Relaxed point defects in CuGaTeS (Cc)

Each is one defect in a periodic cell, named by the atoms that it adds and removes. Nearby atoms may have rearranged, and its site needn't be the most stable one. Unless it was free, the lattice is the bulk crystal's, which may come from another functional.

Ga in place of one S atom (Cu12Ga13S11Te12, charge +3), relaxed in r2SCAN+rVV10:
48
Lattice="-3.9003 -7.9851 5.6005 3.9003 -7.9851 -5.6005 8.0756 -3.9926 5.5893" pbc="T T T"
Te 4.071 -8.831 -4.163
Ga 6.288 -8.859 -2.768
Ga 2.361 -4.875 -2.62
S 2.272 -10.886 -1.516
Te 6.128 -11.032 -1.379
Te 2.069 -7.073 -1.256
Ga 0.421 -11.107 -0.173
Ga 8.323 -11.044 0.025
Cu 3.98 -10.699 -0.041
Ga 0.314 -3.075 -0.015
Ga 4.311 -7.099 0.077
Ga 0.559 -13.136 1.396
Te 4.127 -12.853 1.359
S 8.186 -12.921 1.396
Te 0.186 -8.988 1.377
S 4.26 -8.984 1.418
S 0.27 -4.924 1.401
Te 4.155 -4.89 1.409
Te 8.265 -8.876 1.473
Ga -1.607 -4.778 2.727
Cu 6.016 -17.142 2.79
Cu 9.991 -13.072 2.762
Ga 6.36 -12.783 2.819
Cu 6.043 -9.139 2.815
Ga 2.395 -8.819 2.788
Cu 2.037 -5.199 2.806
Ga 6.373 -4.812 2.769
Cu 2.339 -13.204 3.093
Te -1.69 -6.994 4.126
Te 6.193 -15.003 4.183
Te 2.155 -10.974 4.24
S -1.709 -10.906 4.245
S 6.275 -10.928 4.198
S 2.284 -6.968 4.193
Te 6.202 -6.973 4.199
S 2.295 -15.045 4.303
Cu 8.148 -18.925 5.369
Cu 4.1 -14.75 5.641
Ga 4.418 -11.046 5.604
Ga 0.458 -7.108 5.605
Cu 4.069 -6.707 5.588
Cu 0.031 -10.698 5.659
Cu 7.975 -10.747 5.688
S 4.331 -12.914 6.979
S 0.319 -8.933 7.031
Te 4.238 -8.859 6.99
Cu 6.112 -13.206 8.358
S 2.361 -10.925 9.789

Ga in place of one S atom (Cu12Ga13S11Te12, charge -1), relaxed in r2SCAN+rVV10:
48
Lattice="-3.9003 -7.9851 5.6005 3.9003 -7.9851 -5.6005 8.0756 -3.9926 5.5893" pbc="T T T"
Te 4.091 -8.844 -4.192
Ga 2.5 -4.744 -2.851
Ga 6.303 -8.834 -2.797
S 2.206 -10.872 -1.545
Te 6.104 -11.044 -1.426
Te 2.085 -6.978 -1.363
S 6.265 -7.154 -1.198
Ga 0.359 -11.398 -0.115
Cu 3.937 -10.737 -0.069
Ga 8.3 -11.025 0.011
Ga 4.264 -7.169 -0.006
Ga 0.321 -3.071 0.013
S 8.244 -12.942 1.324
Te 0.132 -9.055 1.299
Te 4.212 -12.865 1.396
S 4.176 -9.012 1.411
S 0.252 -4.96 1.373
Te 4.15 -4.948 1.383
Ga 0.658 -13.208 1.491
Te 8.168 -8.952 1.524
Cu 10.003 -13.035 2.744
Ga 2.274 -8.906 2.734
Ga -1.587 -4.746 2.742
Cu 6.001 -17.106 2.793
Ga 6.424 -12.789 2.768
Cu 5.958 -9.219 2.79
Cu 2.031 -5.224 2.79
Ga 6.327 -4.834 2.789
Cu 2.353 -13.394 3.043
Te -1.662 -6.988 4.074
Te 6.183 -14.955 4.171
Te 2.177 -11.089 4.186
S 6.244 -10.959 4.227
S 2.267 -7.032 4.155
Te 6.196 -7.013 4.187
S -1.762 -10.904 4.258
Cu 8.166 -18.949 5.31
Ga 4.381 -11.096 5.6
Cu 8.042 -10.776 5.627
Cu 0.058 -10.744 5.598
Ga 0.454 -7.079 5.602
Cu 4.052 -6.753 5.553
Cu 4.178 -14.781 5.739
S 4.301 -12.929 7.035
S 0.33 -8.955 6.97
Te 4.242 -8.894 6.991
Cu 6.134 -13.195 8.363
S 2.339 -10.922 9.761

Ga in place of one S atom (Cu12Ga13S11Te12, charge -3), loosely relaxed in r2SCAN+rVV10:
48
Lattice="-3.9003 -7.9851 5.6005 3.9003 -7.9851 -5.6005 8.0756 -3.9926 5.5893" pbc="T T T"
Te 4.12 -8.865 -4.267
Ga 6.268 -8.811 -2.791
S 2.274 -10.79 -1.529
Te 6.113 -11.013 -1.383
Te 2.093 -6.916 -1.435
Ga 8.331 -11.002 0.031
Cu 3.956 -10.727 0.001
Ga 4.226 -7.161 -0.028
Ga 0.574 -11.276 0.128
Ga 0.378 -3.118 0.081
Ga 0.606 -13.326 1.338
S 8.279 -12.918 1.33
Te 0.137 -8.891 1.344
S 4.146 -8.966 1.449
S 0.248 -5.001 1.431
Te 4.12 -4.94 1.363
Te 4.157 -12.853 1.48
Te 8.164 -8.927 1.528
Cu 10.069 -12.995 2.716
Ga -1.269 -12.656 2.662
Cu 6.026 -17.037 2.842
Ga 6.419 -12.816 2.777
Cu 5.959 -9.204 2.786
Ga 2.251 -8.832 2.795
Cu 2.045 -5.199 2.835
Ga 6.293 -4.858 2.776
Ga -1.559 -4.719 2.844
Cu 2.199 -13.33 3.031
Te -1.731 -6.979 4.125
Te 2.201 -11.04 4.213
S 6.218 -10.944 4.222
S 2.258 -6.976 4.243
Te 6.234 -7.022 4.213
Te 6.298 -14.933 4.271
S -1.745 -10.894 4.277
S 2.337 -15.091 4.388
Cu 7.989 -18.86 5.361
Ga 4.382 -11.035 5.648
Cu 0.08 -10.684 5.609
Cu 8.052 -10.729 5.558
Ga 0.384 -7.033 5.633
Cu 4.09 -6.736 5.573
Cu 4.177 -14.771 5.699
S 4.284 -12.927 7.037
S 0.341 -8.908 7.02
Te 4.285 -8.835 7.057
Cu 6.114 -13.191 8.377
S 2.286 -10.955 9.698

Ga in place of one S atom (Cu12Ga13S11Te12, charge -2, atomic moments summing to 0.6 μB), loosely relaxed in r2SCAN+rVV10:
48
Lattice="-3.9003 -7.9851 5.6005 3.9003 -7.9851 -5.6005 8.0756 -3.9926 5.5893" pbc="T T T"
Te 4.101 -8.86 -4.22
Ga 2.572 -4.694 -2.9
Ga 6.276 -8.802 -2.777
S 2.238 -10.824 -1.528
Te 6.112 -11.014 -1.395
Te 2.085 -6.926 -1.389
Ga 0.451 -11.313 0.007
Ga 8.318 -11.002 0.03
Cu 3.948 -10.712 -0.028
Ga 4.24 -7.144 -0.005
Ga 0.346 -3.084 0.049
S 8.264 -12.918 1.339
Te 0.142 -8.955 1.334
Ga 0.645 -13.259 1.406
Te 4.19 -12.839 1.444
S 4.166 -8.971 1.438
S 0.249 -4.967 1.405
Te 4.14 -4.923 1.388
Te 8.17 -8.929 1.537
Cu 6.011 -17.054 2.826
Cu 10.032 -13.001 2.75
Ga 6.422 -12.784 2.772
Cu 5.963 -9.2 2.797
Ga 2.27 -8.856 2.776
Cu 2.035 -5.199 2.816
Ga 6.316 -4.827 2.801
Ga -1.572 -4.726 2.801
Cu 2.283 -13.341 3.049
Te -1.691 -6.978 4.104
Te 6.237 -14.923 4.224
Te 2.196 -11.047 4.22
S 6.233 -10.941 4.234
S 2.265 -6.989 4.21
Te 6.213 -7.006 4.206
S -1.753 -10.889 4.273
S 2.346 -15.094 4.409
Cu 8.097 -18.892 5.354
Ga 4.385 -11.052 5.636
Cu 0.067 -10.694 5.613
Cu 8.044 -10.746 5.605
Ga 0.422 -7.042 5.631
Cu 4.075 -6.733 5.575
Cu 4.177 -14.767 5.73
S 4.293 -12.915 7.043
S 0.328 -8.915 7.012
Te 4.265 -8.854 7.034
Cu 6.125 -13.187 8.372
S 2.322 -10.92 9.746

Ga in place of one Te atom (Cu12Ga13S12Te11, charge -1), relaxed in r2SCAN+rVV10:
48
Lattice="-3.9003 -7.9851 5.6005 3.9003 -7.9851 -5.6005 8.0756 -3.9926 5.5893" pbc="T T T"
Te 4.03 -8.799 -4.074
Ga 6.337 -8.782 -2.778
Ga 2.387 -5.082 -2.543
S 2.251 -11.009 -1.411
Te 6.156 -11.019 -1.449
Ga 2.018 -7.255 -1.389
Ga 4.193 -7.267 -0.263
Ga 0.393 -11.112 0.01
Ga 8.34 -11.013 -0.004
Cu 4.047 -10.74 -0.004
Ga 0.328 -3.018 0.042
S 0.29 -5.001 1.305
Te 4.187 -5.023 1.282
S 0.256 -12.931 1.383
Te 4.195 -12.912 1.39
S 8.206 -12.932 1.356
S 4.325 -9.003 1.437
Te 0.233 -8.912 1.413
Te 8.247 -8.881 1.436
Cu 2.086 -5.2 2.732
Ga 6.328 -4.848 2.741
Cu 6.044 -17.168 2.787
Cu 9.906 -13.288 2.791
Cu 2.043 -13.207 2.766
Ga 6.384 -12.832 2.796
Cu -1.943 -9.218 2.806
Cu 6.12 -9.197 2.803
Ga 2.476 -8.852 2.778
Ga -1.551 -4.889 2.755
Te 6.26 -15.005 4.199
S 2.371 -14.947 4.207
Te 2.192 -11.023 4.184
S 6.241 -10.984 4.198
Te -1.752 -7.043 4.196
S 2.303 -6.969 4.17
Te 6.232 -7.008 4.191
S -1.747 -10.942 4.261
Cu 8.073 -10.826 5.511
Cu 8.084 -18.704 5.567
Cu 4.133 -14.741 5.619
Ga 4.385 -11.114 5.584
Cu 0.066 -10.764 5.622
Ga 0.465 -7.106 5.586
Cu 4.099 -6.747 5.567
S 4.341 -12.947 7.003
S 0.354 -8.966 6.982
Te 4.287 -8.915 6.985
S 2.384 -10.977 9.769

Ga in place of one Te atom (Cu12Ga13S12Te11, charge -3), relaxed in r2SCAN+rVV10:
48
Lattice="-3.9003 -7.9851 5.6005 3.9003 -7.9851 -5.6005 8.0756 -3.9926 5.5893" pbc="T T T"
Te 3.988 -8.845 -4.1
Ga 6.261 -8.776 -2.784
Ga 2.421 -5.151 -2.478
S 2.225 -10.977 -1.413
Te 6.146 -11.022 -1.442
Ga 1.934 -7.263 -1.434
Ga 4.035 -7.235 -0.263
Cu 0.012 -14.702 0.014
Ga 0.411 -11.088 0.032
Ga 8.33 -11.039 0.02
Cu 4.026 -10.734 -0.008
Ga 0.47 -3.022 0.025
S 8.203 -12.994 1.315
S 0.311 -5.009 1.316
Te 4.216 -5.002 1.318
S 0.257 -12.914 1.387
Te 4.198 -12.92 1.387
S 4.299 -9.002 1.446
Te 0.215 -8.85 1.365
Te 8.254 -8.907 1.461
Cu -1.904 -9.195 2.746
Ga 2.429 -8.877 2.749
Cu 2.101 -5.216 2.741
Cu 6.056 -17.162 2.784
Cu 2.043 -13.216 2.773
Cu 9.908 -13.177 2.834
Ga 6.416 -12.829 2.792
Cu 6.102 -9.199 2.804
Ga -1.487 -4.848 2.8
Ga 6.343 -4.837 2.765
S 2.312 -14.96 4.223
Te 6.254 -14.999 4.207
S -1.657 -10.951 4.152
Te 2.187 -11.032 4.187
S 6.271 -10.985 4.209
Te -1.775 -7.062 4.205
S 2.287 -7.007 4.167
Te 6.28 -7.015 4.21
Cu 8.141 -10.705 5.476
Cu 4.102 -6.794 5.534
Cu 4.099 -14.784 5.609
Ga 4.402 -11.12 5.573
Cu 0.062 -10.759 5.631
Ga 0.441 -7.127 5.581
S 4.346 -12.967 6.985
S 0.332 -8.962 7.011
Te 4.315 -8.937 6.994
S 2.39 -10.953 9.802

Ga in place of one Te atom (Cu12Ga13S12Te11, charge -2, atomic moments summing to 0.6 μB), loosely relaxed in r2SCAN+rVV10:
48
Lattice="-3.9003 -7.9851 5.6005 3.9003 -7.9851 -5.6005 8.0756 -3.9926 5.5893" pbc="T T T"
Te 4.026 -8.838 -4.107
Ga 6.301 -8.779 -2.781
Ga 2.411 -5.117 -2.51
S 2.244 -10.99 -1.423
Te 6.153 -11.018 -1.442
Ga 1.966 -7.248 -1.4
Ga 4.109 -7.241 -0.26
Cu 0.019 -14.713 -0.009
Ga 0.407 -11.103 0.011
Ga 8.333 -11.032 0.015
Cu 4.035 -10.738 -0.007
Ga 0.388 -3.025 0.026
S 8.209 -12.968 1.336
S 0.293 -4.992 1.324
Te 4.207 -5.008 1.307
S 0.261 -12.923 1.375
Te 4.196 -12.914 1.391
S 4.309 -9.001 1.44
Te 0.213 -8.893 1.395
Te 8.254 -8.904 1.448
Cu 2.096 -5.203 2.737
Cu 6.052 -17.169 2.786
Cu 2.042 -13.212 2.769
Cu 9.918 -13.204 2.821
Ga 6.405 -12.829 2.792
Cu -1.934 -9.21 2.78
Cu 6.108 -9.203 2.798
Ga 2.446 -8.873 2.756
Ga -1.533 -4.863 2.772
Ga 6.336 -4.839 2.757
S 2.337 -14.953 4.215
Te 6.255 -15.008 4.201
Te 2.189 -11.032 4.189
S 6.261 -10.985 4.206
S -1.707 -10.946 4.218
Te -1.75 -7.046 4.194
S 2.296 -6.991 4.159
Te 6.254 -7.014 4.195
Cu 8.105 -10.755 5.514
Cu 4.097 -6.769 5.544
Cu 4.111 -14.775 5.615
Ga 4.397 -11.121 5.576
Cu 0.065 -10.759 5.632
Ga 0.464 -7.111 5.587
S 4.336 -12.961 6.992
S 0.346 -8.96 6.997
Te 4.298 -8.921 6.982
S 2.386 -10.966 9.791

Ga in place of one Cu atom (Cu11Ga13S12Te12, charge +2), loosely relaxed in r2SCAN+rVV10:
48
Lattice="-3.9003 -7.9851 5.6005 3.9003 -7.9851 -5.6005 8.0756 -3.9926 5.5893" pbc="T T T"
Te 4.114 -8.978 -4.136
Ga 2.238 -4.897 -2.77
Ga 6.395 -8.817 -2.742
S 2.212 -10.963 -1.417
Te 6.146 -11.031 -1.415
Te 2.132 -7.051 -1.366
Ga 0.336 -11.052 -0.064
Ga 0.329 -3.177 -0.067
Ga 0.107 -14.844 -0.019
Cu 4.01 -10.743 -0.034
Ga 4.35 -7.121 0.019
Ga 8.292 -11.102 0.064
S 0.249 -12.975 1.375
S 8.222 -12.985 1.391
Te 4.167 -12.894 1.391
S 4.251 -8.99 1.389
Te 0.191 -8.928 1.401
Te 8.15 -8.897 1.395
S 0.246 -4.978 1.404
Te 4.179 -4.926 1.406
Ga 6.411 -4.913 2.745
Ga -1.64 -4.781 2.733
Cu 6.056 -17.191 2.808
Cu 2.036 -13.2 2.776
Cu 9.993 -13.164 2.795
Ga 6.373 -12.829 2.793
Cu 6.024 -9.215 2.791
Ga 2.407 -8.86 2.79
Cu 2.041 -5.214 2.787
Te -1.679 -7.056 4.127
Te 6.205 -15.024 4.176
S 2.29 -14.946 4.203
S -1.691 -10.999 4.2
Te 2.217 -11.047 4.176
S 6.283 -10.981 4.19
S 2.282 -6.988 4.178
Te 6.189 -7.046 4.187
Cu 4.089 -14.737 5.572
Ga 4.429 -11.125 5.565
Cu 0.103 -10.772 5.585
Cu 8.057 -10.75 5.593
Cu 4.06 -6.762 5.582
Ga 0.529 -7.113 5.675
S 4.357 -12.976 6.976
S 0.369 -9.008 6.994
Te 4.24 -8.935 6.969
Cu 6.127 -13.258 8.361
S 2.384 -10.992 9.809
